Relaxed structures: amorphous C51B32N17 at 2.751 g/cm³

A learned potential made each cell by melting and quenching, and DFT then relaxed it at 0 K.

A cell of the glass, at a fixed density (B31C50N17), relaxed in r2SCAN+rVV10:
98
Lattice="8.9149 0 0 0 8.9149 0 0 0 8.9149" pbc="T T T"
B 8.559 1.888 0.048
N 3.752 1.806 0.187
N 2.451 8.402 0.326
C 5.435 0.087 0.369
C 6.642 8.113 0.385
B 2.382 1.076 0.464
B 3.62 3.274 0.484
N 2.384 4.013 0.524
C 6.04 2.63 0.724
C 5.013 3.803 0.723
B 8.909 5.489 0.654
B 2.502 5.521 0.78
C 5.047 1.383 0.948
N 1.197 6.325 0.979
N 7.91 8.236 1.047
C 4.686 6.688 1.093
B 1.534 7.749 1.114
N 7.713 5.839 1.334
C 5.52 7.838 1.372
B 5.185 5.08 1.457
B 8.585 0.414 1.565
C 8.442 1.93 1.711
B 8.26 7.027 1.819
B 7.152 2.826 1.861
C 3.708 6.008 1.875
C 1.863 1.244 2.041
N 1.009 8.876 2.112
C 0.811 2.278 2.313
B 6.652 5.26 2.258
B 4.711 0.983 2.533
N 7.244 3.943 2.749
C 5.488 8.457 2.807
C 3.072 1.27 2.904
C 0.825 3.378 3.201
B 3.811 2.622 3.299
C 4.031 6.154 3.324
N 8.791 7.092 3.251
N 5.163 2.18 3.412
B 0.927 8.055 3.354
B 8.377 4.018 3.574
N 6.435 6.374 3.604
C 5.052 7.259 3.704
B 7.496 7.389 3.724
C 6.795 8.734 3.738
C 1.773 3.977 4.009
C 3.253 3.836 4.052
B 2.789 0.509 4.204
C 4.073 5.073 4.192
N 1.949 8.191 4.297
B 6.024 2.067 4.494
C 6.816 0.766 4.718
B 6.352 5.764 4.929
C 8.462 4.467 5.149
N 5.056 5.122 5.247
B 2.358 7.106 5.192
C 4.918 7.763 5.168
C 1.124 4.512 5.291
C 3.444 1.185 5.401
B 3.314 2.825 5.388
C 7.873 3.202 5.502
B 4.961 0.45 5.569
N 6.457 2.979 5.622
C 8.615 2.089 5.777
C 1.675 5.807 5.841
C 7.507 5.435 5.934
C 3.696 7.376 5.939
C 7.681 0.98 6.022
C 1.738 3.402 6.16
B 4.957 6.421 6.162
C 1.008 2.195 6.257
B 5.544 3.997 6.34
C 8.267 6.552 6.489
C 0.722 6.561 6.628
C 8.301 8.813 6.741
C 3.036 0.831 6.831
C 3.005 3.931 6.753
C 4.21 3.226 6.855
B 2.827 5.468 6.875
N 5.377 0.981 6.979
B 6.637 1.739 6.989
C 7.573 7.647 6.999
C 1.531 1.137 7.102
C 0.72 8.818 7.054
C 6.632 4.871 7.187
C 3.622 8.293 7.164
C 1.329 7.613 7.318
B 4.11 1.768 7.51
C 5.749 6.136 7.535
C 6.364 7.512 7.795
B 5.137 8.612 7.781
C 2.648 7.62 8.029
B 7.601 3.952 8.115
N 3.105 6.126 8.225
C 7.164 2.425 8.356
C 1.165 1.813 8.518
B 4.611 6.074 8.585
N 0.027 4.322 8.689
B 1.21 3.454 8.823

A cell of the glass, at a fixed density (B33C52N17), relaxed in r2SCAN+rVV10:
102
Lattice="9.029 0 0 0 9.029 0 0 0 9.029" pbc="T T T"
C 3.043 2.679 0.249
C 0.047 1.36 0.365
B 5.774 2.335 0.573
B 3.495 7.909 0.642
C 0.115 6.214 0.716
B 5.792 4.73 0.782
N 6.386 6.105 0.877
B 5.474 7.275 0.873
C 6.228 8.603 0.853
B 0.118 4.731 1.036
C 3.255 0.362 1.143
C 7.771 8.448 1.147
C 3.298 5.463 1.197
C 5.774 0.942 1.421
N 5.734 3.502 1.471
C 2.98 6.787 1.546
B 8.144 6.975 1.608
C 8.654 1.603 1.652
C 2.887 3.026 1.665
C 2.798 4.447 2.037
C 2.127 0.527 2.123
C 4.356 0.79 2.098
C 8.371 4.13 2.192
C 8.054 0.392 2.272
C 8.214 2.782 2.388
B 2.074 2.013 2.554
C 2.075 7.105 2.563
C 6.698 0.942 2.709
B 3.896 2.211 2.83
C 1.666 8.498 2.94
B 5.909 3.387 3.071
B 7.481 5.165 3.102
C 2.133 4.781 3.246
C 8.115 6.557 3.181
C 7.104 2.28 3.298
C 4.604 8.956 3.26
C 1.575 6.091 3.368
B 8.929 8.917 3.539
C 5.874 0.202 3.672
N 6.302 4.69 3.702
N 4.679 2.879 3.797
N 2.158 2.337 3.952
C 0.335 6.344 4.133
C 8.339 7.575 4.249
C 1.877 3.765 4.349
C 3.776 8.491 4.373
C 2.274 8.825 4.372
C 0.299 0.991 4.672
C 7.5 2.052 4.682
C 1.8 1.171 4.82
B 0.362 3.933 4.781
C 5.792 0.43 5.044
C 8.724 2.619 5.042
B 5.684 5.019 4.971
B 3.925 7.011 5.05
B 4.662 2.975 5.219
N 5.175 6.356 5.224
C 0.183 5.433 5.337
B 1.785 7.926 5.6
C 4.621 8.933 5.612
C 6.821 1.187 5.694
N 2.41 4.214 5.691
C 7.588 7.553 5.677
N 2.668 6.768 5.844
N 5.512 3.904 5.944
B 5.979 7.307 5.98
C 9.028 0.566 6.078
B 1.689 5.477 6.072
N 3.792 2.271 6.178
B 8.141 6.105 6.282
C 7.75 8.983 6.318
B 3.894 0.926 6.525
B 1.902 1.004 6.523
B 0.071 2.174 6.479
B 2.701 3.194 6.737
C 1.012 8.672 6.69
N 1.428 2.274 7.141
B 6.886 1.739 7.373
B 5.508 3.685 7.41
B 2.902 6.71 7.422
N 8.126 2.746 7.515
N 7.631 5.398 7.456
N 5.795 7.242 7.582
C 7.421 0.256 7.767
C 3.172 0.457 7.829
B 8.272 4.151 7.791
C 1.617 5.862 7.849
N 5.79 2.445 8.118
C 3.183 8.06 8.142
B 0.496 8.154 8.091
B 6.435 5.932 8.227
C 2.97 3.846 8.269
C 1.725 4.568 8.327
B 4.411 7.091 8.296
B 6.35 8.403 8.321
B 0.495 2.441 8.393
N 5.4 4.809 8.359
C 0.644 6.703 8.573
B 3.904 5.191 8.682
N 0.544 3.948 8.781
C 8.543 0.039 8.911
C 3.149 1.293 9.002

A cell of the glass, at a fixed density (B31C50N17), relaxed in r2SCAN+rVV10:
98
Lattice="8.9149 0 0 0 8.9149 0 0 0 8.9149" pbc="T T T"
B 0.382 5.569 0.03
B 8.813 2.323 0.082
C 6.227 6.301 0.066
B 6.339 3.649 0.346
N 3.464 2.504 0.437
B 2.126 3.353 0.47
C 2.197 6.728 0.589
N 1.165 2.161 0.684
B 0.989 7.801 0.735
C 7.673 2.932 0.824
B 3.125 8.192 0.914
B 3.753 1.265 1.049
C 5.221 6.503 1.106
C 5.161 0.513 1.263
N 8.594 5.451 1.348
C 5.381 3.972 1.577
N 2.22 4.301 1.647
C 4.63 7.857 1.634
B 8.226 4.121 1.683
B 2.099 5.696 1.686
N 2.717 0.556 1.915
B 1.715 1.651 1.881
C 4.891 5.31 1.889
B 7.525 1.644 1.98
C 0.161 7.989 2.007
N 7.965 0.081 2.25
C 5.911 1.489 2.3
B 8.392 6.574 2.327
C 5.414 2.921 2.533
B 1.838 3.843 2.902
B 3.839 7.754 2.998
B 6.914 8.403 2.996
N 1.72 2.454 3.085
N 8.305 3.738 3.06
C 1.841 6.217 3.103
C 7.979 2.479 3.202
C 4.258 5.429 3.188
N 7.138 6.941 3.184
C 0.714 7.218 3.229
C 3.164 0.248 3.31
C 5.882 0.64 3.578
C 3.287 6.513 3.693
C 5.463 3.388 3.849
N 1.409 4.951 3.828
C 4.426 0.63 4.022
C 4.714 4.556 4.143
B 1.293 1.735 4.222
B 8.778 4.579 4.203
C 2.065 0.43 4.302
C 6.977 6.389 4.387
C 7.86 2.03 4.525
C 6.607 1.297 4.744
B 0.521 7.517 4.707
N 7.679 5.379 4.818
C 6.297 2.768 4.854
C 0.269 2.327 5.29
B 1.607 4.915 5.315
N 6.214 7.089 5.335
C 4.06 0.821 5.359
B 2.857 6.549 5.43
C 2.63 0.799 5.519
C 4.474 4.985 5.525
C 0.326 3.846 5.639
B 4.96 6.538 5.74
N 1.299 6.633 5.674
N 8.463 8.042 5.664
B 7.029 8.23 5.821
N 2.994 5.083 5.95
C 6.399 0.7 6.084
B 7.612 4.501 6.073
C 6.483 3.35 6.201
N 3.88 7.338 6.206
C 4.99 0.667 6.395
C 0.517 1.597 6.529
B 5.119 4.077 6.566
B 0.194 7.141 6.607
C 1.756 1.025 6.674
B 6.852 2.011 7.081
B 0.239 4.205 7.205
C 8.368 1.602 7.503
B 3.445 7.465 7.543
N 4.219 3.97 7.647
B 2.945 4.868 7.561
C 7.759 5.156 7.581
B 4.657 0.476 7.839
C 1.962 0.314 7.872
C 8.363 6.513 7.856
C 8.416 0.371 8.239
C 1.35 4.411 8.21
C 5.808 1.919 8.281
C 2.891 6.305 8.312
C 3.288 8.843 8.369
B 4.525 2.886 8.514
C 6.654 4.999 8.491
C 7.204 7.265 8.517
C 0.772 8.727 8.473
C 7.165 8.654 8.625
C 5.896 0.547 8.863

A cell of the glass, at a fixed density (B33C52N17), relaxed in r2SCAN+rVV10:
102
Lattice="9.029 0 0 0 9.029 0 0 0 9.029" pbc="T T T"
B 7.951 8.716 0.185
C 0.129 2.336 0.283
B 4.073 3.333 0.418
C 1.366 6.995 0.38
C 5.298 1.454 0.469
C 5.031 0.114 0.661
C 2.535 3.304 0.772
B 8.29 3.498 0.767
C 6.785 3.276 0.919
C 8.639 5.047 0.944
N 4.702 4.527 1.005
B 0.444 1.149 1.149
C 2.205 4.713 1.162
B 6.566 6.706 1.255
N 8.537 0.084 1.421
C 2.103 0.906 1.395
C 6.086 2.115 1.446
C 3.971 6.787 1.453
B 6.11 4.444 1.726
B 3.642 5.294 1.737
C 7.454 5.613 1.678
C 2.429 2.294 1.841
C 1.295 7.213 1.833
B 0.811 4.903 1.956
C 5.275 8.662 1.968
C 5.334 7.217 2.207
C 2.838 7.423 2.262
B 0.127 8.172 2.306
B 2.416 8.893 2.488
C 5.933 1.799 2.805
C 5.417 0.523 3.051
C 7.58 5.272 3.094
C 2.357 2.686 3.212
B 0.576 6.532 3.178
C 6.179 4.354 3.349
N 3.504 5.248 3.282
C 0.022 4.999 3.399
C 2.862 6.589 3.476
N 8.831 7.68 3.585
C 5.456 6.846 3.744
B 2.575 4.142 3.783
C 2.142 0.314 3.918
B 6.385 2.858 3.929
B 4.953 5.319 4.046
C 2.022 1.698 4.232
B 6.727 5.923 4.152
N 5.073 0.113 4.361
N 7.749 2.402 4.599
C 2.318 6.988 4.643
C 4.998 7.841 4.718
B 8.219 8.393 4.681
B 7.709 0.976 4.796
C 0.414 4.786 4.769
C 2.025 8.383 4.906
C 1.872 4.608 5.08
N 5.478 2.653 5.259
B 5.262 1.149 5.525
C 1.779 2.062 5.586
N 4.722 5.044 5.621
C 7.155 5.492 5.583
C 2.32 5.966 5.683
B 4.518 3.575 5.828
C 8.472 4.904 5.799
B 6.998 2.362 5.933
N 6.738 0.875 5.981
N 4.568 7.507 6.018
N 7.953 7.863 5.969
B 2.043 3.476 6.211
C 1.748 8.762 6.238
B 3.831 6.116 6.348
B 5.998 5.114 6.45
B 7.946 6.546 6.53
N 4.289 0.881 6.59
C 1.767 1.091 6.573
N 3.519 3.187 6.701
B 8.685 3.843 6.913
B 1.539 6.353 6.906
B 7.195 8.846 6.912
B 4.363 8.591 7.024
N 7.559 2.888 7.283
C 1.625 7.835 7.255
C 3.799 1.964 7.439
C 1.079 3.832 7.466
C 2.284 1.474 7.923
N 5.968 4.808 7.854
C 1.107 5.249 7.885
N 8.015 0.465 8.024
C 6.242 8.085 8.017
N 3.643 5.975 8.083
C 8.022 6.512 8.127
B 8.246 1.837 8.169
B 6.33 3.402 8.29
C 4.862 2.391 8.47
C 4.83 8.2 8.498
B 1.485 2.783 8.575
C 1.654 8.209 8.611
B 4.935 5.355 8.728
C 0.093 5.87 8.804
B 2.28 5.75 8.866
C 7.097 7.329 8.901
C 2.131 0.455 8.986
C 4.387 6.872 9.022

A cell of the glass, at a fixed density (B33C52N17), relaxed in r2SCAN+rVV10:
102
Lattice="9.029 0 0 0 9.029 0 0 0 9.029" pbc="T T T"
N 0.076 3.429 0.051
B 4.64 0.455 0.194
B 1.935 1.141 0.155
B 5.736 2.952 0.192
B 6.481 5.249 0.341
N 5.926 8.657 0.346
B 1.71 5.623 0.412
C 0.154 5.824 0.397
C 1.78 7.979 0.526
B 7.271 0.269 0.686
N 2.368 6.815 0.652
C 2.844 4.612 0.761
C 2.794 3.212 0.924
C 3.805 6.766 0.851
C 8.253 8.107 1.007
C 0.879 0.884 1.272
C 0.684 8.494 1.312
C 3.816 5.354 1.4
N 3.902 0.254 1.517
C 6.622 2.706 1.453
B 0.367 3.199 1.509
N 7.026 5.064 1.665
C 7.171 1.453 1.769
B 0.39 5.479 1.927
B 4.147 7.844 1.949
C 0.145 1.771 1.979
N 3.262 2.623 2.042
C 7.046 3.831 2.245
B 3.336 1.183 2.352
C 0.924 4.174 2.478
B 8.664 7.88 2.481
B 7.445 6.187 2.624
C 4.078 4.96 2.804
C 8.09 1.349 2.976
C 8.958 6.435 3.02
B 3.658 3.45 3.227
B 5.278 7.726 3.154
N 3.535 7.416 3.333
N 5.32 5.152 3.472
C 8.271 8.962 3.534
N 5.637 0.126 3.582
C 6.124 6.385 3.576
C 7.44 3.636 3.654
B 3.226 6.009 3.688
B 4.823 1.257 3.798
C 1.551 4.103 3.778
N 3.29 0.816 3.857
C 7.705 2.321 4.035
C 4.809 2.784 4.187
B 5.759 4.007 4.207
C 0.799 6.453 4.189
B 6.837 8.782 4.221
C 1.8 5.489 4.304
B 3.399 8.419 4.288
C 2.267 3.165 4.633
C 6.837 6.041 4.831
C 0.064 8.839 4.815
C 7.157 4.582 4.889
B 2.488 1.575 4.955
C 0.679 7.482 5.211
C 2.934 5.51 5.297
N 1.331 0.603 5.408
C 7.529 1.856 5.473
B 3.076 4.062 5.681
C 6.709 8.396 5.734
B 8.022 0.312 5.827
B 4.738 2.444 5.771
C 3.329 8.073 5.805
C 7.019 6.932 5.893
C 7.989 4.189 6.046
C 1.801 8.269 5.996
C 6.085 1.728 6.119
C 8.335 2.903 6.205
B 3.524 6.558 6.21
N 3.569 1.456 6.347
C 5.691 0.262 6.391
B 8.812 6.708 6.425
B 0.568 1.096 6.609
C 4.118 0.06 6.66
N 0.495 2.505 6.839
N 4.044 3.67 6.78
C 8.499 5.179 6.991
B 7.285 6.177 7.197
C 8.559 0.166 7.395
N 4.24 6.131 7.422
B 1.266 8.382 7.511
B 6.265 1.385 7.622
B 3.692 2.362 7.639
B 4.656 4.737 7.63
C 8.931 7.676 7.688
C 3.817 8.626 8.138
C 7.525 0.804 8.235
B 0.981 2.85 8.153
B 8.919 4.711 8.444
C 4.429 7.173 8.45
N 5.01 1.846 8.523
C 6.914 6.568 8.646
C 2.354 8.841 8.558
C 2.444 2.475 8.702
N 5.62 4.307 8.691
C 5.841 7.513 8.802
C 8.359 7.068 9.002
